Relaxed structures from a DFT study of P on As's site at the coherent twin boundary on (111) in InAs (F-43m)

They can include metastable forms and reference structures, such as a clean host or a free molecule. Learned potentials proposed many of the starting structures, and made any amorphous part.

A guest at one site (As119In120P), relaxed in r2SCAN:
240
Lattice="12.9594 -7.4821 0 0 14.9643 0 0 0 35.287" pbc="T T T"
As 6.481 -3.74 2.638
As 10.801 -3.74 2.638
As 0.001 0.001 2.638
As 4.321 0.001 2.638
As 8.641 0.001 2.64
As 2.161 3.742 2.638
As 6.481 3.742 2.638
As 10.801 3.742 2.638
As 0.001 7.483 2.638
As 4.321 7.483 2.64
As 8.641 7.483 2.638
As 2.161 11.224 2.638
In 8.642 -4.987 3.52
In 2.162 -1.246 3.519
In 6.481 -1.246 3.521
In 10.802 -1.246 3.521
In 0.002 2.495 3.519
In 4.321 2.495 3.52
In 8.641 2.496 3.521
In 2.161 6.236 3.52
In 6.482 6.236 3.52
In 10.801 6.236 3.519
In 0.002 9.978 3.52
In 4.321 9.978 3.521
As 8.642 -4.987 6.164
As 2.161 -1.246 6.164
As 6.48 -1.247 6.166
As 10.802 -1.247 6.166
As 0.001 2.495 6.164
As 4.321 2.495 6.164
As 8.641 2.497 6.166
As 2.16 6.235 6.166
As 6.483 6.235 6.166
As 10.801 6.236 6.164
As 0.002 9.978 6.165
As 4.321 9.979 6.166
In 10.802 -6.234 7.052
In 4.32 -2.492 7.056
In 8.641 -2.493 7.051
In 2.161 1.248 7.052
In 6.482 1.248 7.051
In 10.801 1.248 7.05
In 0.002 4.987 7.056
In 4.322 4.989 7.05
In 8.644 4.991 7.056
In 2.162 8.73 7.051
In 6.482 8.73 7.05
In 0.002 12.473 7.052
As 10.8 -6.235 9.707
As 4.315 -2.49 9.712
As 8.639 -2.494 9.705
As 2.161 1.247 9.706
As 6.481 1.248 9.705
As 10.801 1.246 9.705
As 0.001 4.982 9.712
As 4.321 4.988 9.705
As 8.646 4.992 9.712
As 2.16 8.729 9.705
As 6.48 8.73 9.705
As 0.001 12.47 9.707
In 8.639 -4.988 10.586
In 2.153 -1.243 10.597
In 6.479 -1.246 10.585
In 10.8 -1.248 10.586
In 0 2.486 10.597
In 4.321 2.494 10.586
In 8.641 2.494 10.586
In 2.16 6.234 10.586
In 6.481 6.236 10.585
In 10.807 6.239 10.597
In 0 9.975 10.586
In 4.319 9.977 10.586
As 8.641 -4.989 13.23
As 2.149 -1.241 13.244
As 6.48 -1.247 13.23
As 10.799 -1.247 13.23
As 0 2.481 13.244
As 4.319 2.493 13.23
As 8.64 2.494 13.23
As 2.16 6.235 13.23
As 6.48 6.235 13.23
As 10.81 6.241 13.244
As 0 9.978 13.23
As 4.32 9.976 13.23
In 6.481 -3.742 14.109
In 10.802 -3.741 14.11
In 4.319 -0.002 14.11
In 8.639 0 14.112
In 2.158 3.741 14.11
In 6.478 3.74 14.108
In 10.798 3.743 14.11
In 0 7.483 14.109
In 4.32 7.482 14.112
In 8.64 7.48 14.111
In 2.161 11.225 14.11
In -0.001 -0.001 14.173
As 10.807 -3.758 16.754
As 6.482 -3.743 16.754
P -0.001 -0.001 16.754
As 4.301 0 16.754
As 8.639 -0.001 16.757
As 2.151 3.724 16.754
As 6.476 3.739 16.754
As 10.808 3.756 16.755
As 0 7.484 16.754
As 4.319 7.482 16.757
As 8.658 7.482 16.755
As 2.15 11.238 16.754
In 10.851 -6.265 17.612
In 4.32 -2.495 17.631
In 8.647 -2.502 17.634
In 2.107 1.216 17.612
In 6.469 1.243 17.633
In 10.801 1.257 17.633
In -0.001 4.988 17.631
In 4.311 4.98 17.633
In 8.637 4.987 17.631
In 2.157 8.739 17.633
In 6.489 8.725 17.633
In -0.001 12.529 17.612
As 8.641 -2.495 20.278
As 2.149 1.241 20.262
As 6.477 1.244 20.278
As 10.798 1.248 20.278
As -0.001 4.986 20.277
As 4.317 4.987 20.278
As 8.639 4.987 20.277
As 2.16 8.73 20.278
As 6.48 8.727 20.278
As 10.807 8.722 20.262
As -0.001 12.48 20.262
As 4.318 12.469 20.277
In 4.311 2.488 21.147
In 12.958 2.502 21.147
In 8.646 9.971 21.147
In 12.957 -4.991 21.158
In 6.478 -1.25 21.158
In 10.8 -1.247 21.159
In 8.636 2.494 21.159
In 2.157 6.235 21.158
In 6.478 6.232 21.158
In 10.8 6.234 21.158
In 4.32 9.976 21.159
In 2.157 13.717 21.158
As 6.479 -1.249 23.803
As 10.799 -1.247 23.803
As -0.001 2.493 23.802
As 4.315 2.491 23.794
As 8.637 2.493 23.803
As 2.158 6.235 23.803
As 6.478 6.233 23.803
As 10.798 6.235 23.802
As -0.001 9.98 23.794
As 4.32 9.975 23.803
As 8.642 9.973 23.794
As 2.158 13.716 23.802
In 10.798 -3.742 24.688
In 4.318 -0.001 24.688
In 8.638 -0.001 24.689
In 12.958 0.004 24.686
In 2.158 3.74 24.688
In 6.474 3.738 24.686
In 10.798 3.74 24.688
In 4.318 7.481 24.689
In 8.638 7.481 24.688
In 12.958 7.481 24.689
In 2.158 11.222 24.688
In 6.482 11.22 24.686
As 6.481 -3.742 27.341
As 10.799 -3.741 27.343
As 0 0 27.344
As 4.32 0 27.343
As 8.639 0 27.343
As 2.16 3.741 27.343
As 6.478 3.74 27.341
As 10.799 3.741 27.343
As 0 7.484 27.341
As 4.319 7.482 27.343
As 8.639 7.482 27.343
As 2.159 11.223 27.343
In 8.64 -4.988 28.225
In 2.16 -1.247 28.224
In 6.48 -1.248 28.223
In 10.8 -1.246 28.223
In 0 2.494 28.224
In 4.32 2.494 28.225
In 8.639 2.494 28.223
In 2.159 6.236 28.223
In 6.48 6.234 28.223
In 10.799 6.235 28.224
In 0 9.977 28.225
In 4.321 9.976 28.223
As 8.64 -4.988 30.87
As 2.16 -1.247 30.869
As 6.48 -1.247 30.869
As 10.8 -1.247 30.869
As 0 2.494 30.869
As 4.32 2.494 30.87
As 8.639 2.494 30.869
As 2.16 6.235 30.869
As 6.48 6.235 30.869
As 10.799 6.235 30.869
As 0 9.976 30.87
As 4.32 9.976 30.869
In 10.8 -6.235 31.751
In 4.32 -2.494 31.751
In 8.64 -2.493 31.751
In 2.16 1.247 31.751
In 6.48 1.247 31.751
In 10.799 1.247 31.751
In 0 4.989 31.751
In 4.32 4.989 31.751
In 8.64 4.988 31.751
In 2.161 8.729 31.751
In 6.48 8.729 31.751
In 0 12.471 31.751
As 10.8 -6.234 34.397
As 4.321 -2.494 34.397
As 8.64 -2.493 34.397
As 2.161 1.248 34.397
As 6.481 1.247 34.397
As 10.8 1.248 34.397
As 0.001 4.989 34.397
As 4.32 4.989 34.397
As 8.64 4.989 34.397
As 2.161 8.73 34.397
As 6.48 8.73 34.397
As 0.001 12.471 34.397
In 6.481 -3.74 35.279
In 10.801 -3.74 35.279
In 0.001 0.001 35.279
In 4.321 0.001 35.279
In 8.641 0.001 35.281
In 2.161 3.742 35.279
In 6.481 3.742 35.279
In 10.801 3.742 35.279
In 0.001 7.483 35.279
In 4.321 7.483 35.28
In 8.641 7.483 35.279
In 2.161 11.224 35.279
